Relaxed structures: Mg2CdAs2

The amount of Ag in Mg2CdAs2 was varied, by putting it in place of one Mg atom in cells of 30, 20 and 10 atoms. In each cell the atoms and the lattice relaxed.

Mg2CdAs2 (P-4m2), relaxed in PBE (VASP):
{"group": "P-4m2", "cell": {"a": 3.941, "c": 7.12}, "sites": [["As", "2g", 0, 0.5, 0.7692], ["Cd", "1d", 0, 0, 0.5], ["Mg", "2g", 0, 0.5, 0.1492]]}

Ag substituting for Mg in Mg2CdAs2 (P-4m2), 8.33% Ag, relaxed in PBE (VASP):
30
Lattice="-7.9145 3.899 0 3.9605 3.9057 7.1531 3.9605 3.9057 -7.1531" pbc="T T T"
Mg 0.04 5.857 -6.11
As 1.937 3.89 -5.494
As -1.951 7.757 -5.476
Cd -0.025 3.918 -3.584
Cd 3.938 3.999 -3.625
Cd 0.004 7.807 -3.56
As 0.001 1.952 -1.715
As -3.938 5.878 -1.667
As 0.001 5.843 -1.625
As 3.962 5.857 -1.623
As 0.008 9.771 -1.625
Mg 1.965 3.856 -1.055
Mg -1.975 7.804 -1.062
Mg 1.984 7.809 -1.062
Mg 5.958 7.859 -1.055
Mg -1.969 3.852 -1.03
Mg -5.943 3.951 -1.03
Ag 0.001 1.952 1.006
Mg -3.992 5.851 1.044
Mg 0.02 5.839 1.071
Mg 3.962 5.857 1.075
Mg -0.012 9.774 1.071
As 2.026 3.92 1.659
As -2.001 3.952 1.677
As -1.948 7.788 1.654
As 1.957 7.826 1.654
Cd 0.024 3.81 3.528
Cd -3.927 7.79 3.569
Cd 0.004 7.807 3.594
As -0.013 5.83 5.486

Ag substituting for Mg in Mg2CdAs2 (P-4m2), 12.5% Ag, relaxed in PBE (VASP):
20
Lattice="0 7.7976 0 -7.8776 0 0 3.9388 3.8988 7.1799" pbc="T T T"
Mg -3.939 1.949 1.027
Ag 0 1.949 0.999
Mg -3.939 5.848 1.075
Mg 0 5.848 1.106
As -5.895 3.897 1.668
As -1.983 3.897 1.668
As -5.895 7.8 1.668
As -1.983 7.8 1.668
Cd 0 3.809 3.564
Cd -3.939 3.863 3.59
Cd -3.939 7.834 3.59
Cd 0 7.888 3.564
As -3.939 5.848 5.432
As 0 5.848 5.484
As -3.939 9.747 5.591
As 0 9.747 5.559
Mg -1.986 3.944 6.137
Mg 1.986 3.944 6.137
Mg -1.986 7.753 6.137
Mg 1.986 7.753 6.137

Ag substituting for Mg in Mg2CdAs2 (P-4m2), 25% Ag, relaxed in PBE (VASP):
10
Lattice="-3.9761 3.8091 0 -3.9761 -3.8091 0 3.9761 0 7.2479" pbc="T T T"
Ag -3.976 -1.905 1.037
Mg -3.976 1.905 1.088
As -5.964 0 1.682
As -1.988 0 1.682
Cd -3.976 -0.063 3.592
Cd 0 0.063 3.592
As 0 -1.905 5.501
As 0 1.905 5.643
Mg -1.988 0 6.212
Mg 1.988 0 6.212
